Relaxed structures: Li4OBr2

A uniaxial stress strained Li4OBr2 along [110]. Positive strain is tensile. Indices refer to the conventional cell of the ordered crystal (I4/mmm). The atoms and the rest of the lattice relaxed, so that the only stress is the imposed one.

Li4OBr2 (I4/mmm), relaxed in PBEsol+D3 (GPAW):
{"group": "I4/mmm", "cell": {"a": 3.887, "c": 13.37}, "sites": [["Br", "4e", 0, 0, 0.346], ["Li", "4c", 0, 0.5, 0], ["Li", "4e", 0, 0, 0.1427], ["O", "2a", 0, 0, 0]]}

Li4OBr2 (I4/mmm), relaxed in LAK (VASP):
{"group": "I4/mmm", "cell": {"a": 3.941, "c": 13.86}, "sites": [["Br", "4e", 0, 0, 0.3476], ["Li", "4c", 0, 0.5, 0], ["Li", "4e", 0, 0, 0.1378], ["O", "2a", 0, 0, 0]]}

Li4OBr2 (I4/mmm), +0.75% uniaxial strain along [110], relaxed in HSE06 (our DFT code):
{"group": "Fmmm", "cell": {"a": 5.514, "b": 5.556, "c": 13.774}, "sites": [["Br", "8i", 0, 0, 0.3483], ["Li", "8e", 0.25, 0.25, 0], ["Li", "8i", 0, 0, 0.136], ["O", "4a", 0, 0, 0]]}

Li4OBr2 (I4/mmm), +0.75% uniaxial strain along [110], relaxed in PBEsol (our DFT code):
{"group": "Fmmm", "cell": {"a": 5.503, "b": 5.547, "c": 13.5}, "sites": [["Br", "8i", 0, 0, 0.347], ["Li", "8e", 0.25, 0.25, 0], ["Li", "8i", 0, 0, 0.1396], ["O", "4a", 0, 0, 0]]}

Li4OBr2 (I4/mmm), +0.75% uniaxial strain along [110], relaxed in r2SCAN (our DFT code):
{"group": "Fmmm", "cell": {"a": 5.533, "b": 5.576, "c": 13.68}, "sites": [["Br", "8i", 0, 0, 0.3481], ["Li", "8e", 0.25, 0.25, 0], ["Li", "8i", 0, 0, 0.1377], ["O", "4a", 0, 0, 0]]}

Li4OBr2 (I4/mmm), +0.75% uniaxial strain along [110], relaxed in LAK (VASP):
{"group": "Fmmm", "cell": {"a": 5.572, "b": 5.615, "c": 13.803}, "sites": [["Br", "8i", 0, 0, 0.3476], ["Li", "8e", 0.25, 0.25, 0], ["Li", "8i", 0, 0, 0.1382], ["O", "4a", 0, 0, 0]]}

Li4OBr2 (I4/mmm), +1.5% uniaxial strain along [110], relaxed in HSE06 (our DFT code):
{"group": "Fmmm", "cell": {"a": 5.513, "b": 5.598, "c": 13.713}, "sites": [["Br", "8i", 0, 0, 0.3483], ["Li", "8e", 0.25, 0.25, 0], ["Li", "8i", 0, 0, 0.1364], ["O", "4a", 0, 0, 0]]}

Li4OBr2 (I4/mmm), +1.5% uniaxial strain along [110], relaxed in PBEsol (our DFT code):
{"group": "Fmmm", "cell": {"a": 5.5, "b": 5.588, "c": 13.457}, "sites": [["Br", "8i", 0, 0, 0.3471], ["Li", "8e", 0.25, 0.25, 0], ["Li", "8i", 0, 0, 0.1398], ["O", "4a", 0, 0, 0]]}

Li4OBr2 (I4/mmm), +1.5% uniaxial strain along [110], relaxed in r2SCAN (our DFT code):
{"group": "Fmmm", "cell": {"a": 5.531, "b": 5.618, "c": 13.63}, "sites": [["Br", "8i", 0, 0, 0.3481], ["Li", "8e", 0.25, 0.25, 0], ["Li", "8i", 0, 0, 0.138], ["O", "4a", 0, 0, 0]]}

Li4OBr2 (I4/mmm), +1.5% uniaxial strain along [110], relaxed in LAK (VASP):
{"group": "Fmmm", "cell": {"a": 5.57, "b": 5.657, "c": 13.746}, "sites": [["Br", "8i", 0, 0, 0.3476], ["Li", "8e", 0.25, 0.25, 0], ["Li", "8i", 0, 0, 0.1385], ["O", "4a", 0, 0, 0]]}

Li4OBr2 (I4/mmm), +2.25% uniaxial strain along [110], relaxed in HSE06 (our DFT code):
{"group": "Fmmm", "cell": {"a": 5.513, "b": 5.639, "c": 13.656}, "sites": [["Br", "8i", 0, 0, 0.3482], ["Li", "8e", 0.25, 0.25, 0], ["Li", "8i", 0, 0, 0.1368], ["O", "4a", 0, 0, 0]]}

Li4OBr2 (I4/mmm), +2.25% uniaxial strain along [110], relaxed in PBEsol (our DFT code):
{"group": "Fmmm", "cell": {"a": 5.498, "b": 5.629, "c": 13.416}, "sites": [["Br", "8i", 0, 0, 0.3472], ["Li", "8e", 0.25, 0.25, 0], ["Li", "8i", 0, 0, 0.14], ["O", "4a", 0, 0, 0]]}

Li4OBr2 (I4/mmm), +2.25% uniaxial strain along [110], relaxed in r2SCAN (our DFT code):
{"group": "Fmmm", "cell": {"a": 5.529, "b": 5.659, "c": 13.582}, "sites": [["Br", "8i", 0, 0, 0.3481], ["Li", "8e", 0.25, 0.25, 0], ["Li", "8i", 0, 0, 0.1383], ["O", "4a", 0, 0, 0]]}

Li4OBr2 (I4/mmm), +2.25% uniaxial strain along [110], relaxed in PBEsol+D3 (GPAW):
{"group": "Fmmm", "cell": {"a": 5.481, "b": 5.62, "c": 13.274}, "sites": [["Br", "8i", 0, 0, 0.3464], ["Li", "8e", 0.25, 0.25, 0], ["Li", "8i", 0, 0, 0.1432], ["O", "4a", 0, 0, 0]]}

Li4OBr2 (I4/mmm), +2.25% uniaxial strain along [110], relaxed in LAK (VASP):
{"group": "Fmmm", "cell": {"a": 5.57, "b": 5.698, "c": 13.692}, "sites": [["Br", "8i", 0, 0, 0.3476], ["Li", "8e", 0.25, 0.25, 0], ["Li", "8i", 0, 0, 0.1389], ["O", "4a", 0, 0, 0]]}

Li4OBr2 (I4/mmm), +2.25% uniaxial strain along [110], other dimensions held, relaxed in HSE06 (our DFT code):
{"group": "Fmmm", "cell": {"a": 5.515, "b": 5.639, "c": 13.846}, "sites": [["Br", "8i", 0, 0, 0.349], ["Li", "8e", 0.25, 0.25, 0], ["Li", "8i", 0, 0, 0.1351], ["O", "4a", 0, 0, 0]]}

Li4OBr2 (I4/mmm), +2.25% uniaxial strain along [110], other dimensions held, relaxed in PBEsol (our DFT code):
{"group": "Fmmm", "cell": {"a": 5.506, "b": 5.629, "c": 13.544}, "sites": [["Br", "8i", 0, 0, 0.3474], ["Li", "8e", 0.25, 0.25, 0], ["Li", "8i", 0, 0, 0.139], ["O", "4a", 0, 0, 0]]}

Li4OBr2 (I4/mmm), +2.25% uniaxial strain along [110], other dimensions held, relaxed in r2SCAN (our DFT code):
{"group": "Fmmm", "cell": {"a": 5.535, "b": 5.659, "c": 13.734}, "sites": [["Br", "8i", 0, 0, 0.3486], ["Li", "8e", 0.25, 0.25, 0], ["Li", "8i", 0, 0, 0.1371], ["O", "4a", 0, 0, 0]]}

Li4OBr2 (I4/mmm), +2.25% uniaxial strain along [110], other dimensions held, relaxed in LAK (VASP):
{"group": "Fmmm", "cell": {"a": 5.573, "b": 5.698, "c": 13.862}, "sites": [["Br", "8i", 0, 0, 0.348], ["Li", "8e", 0.25, 0.25, 0], ["Li", "8i", 0, 0, 0.1376], ["O", "4a", 0, 0, 0]]}
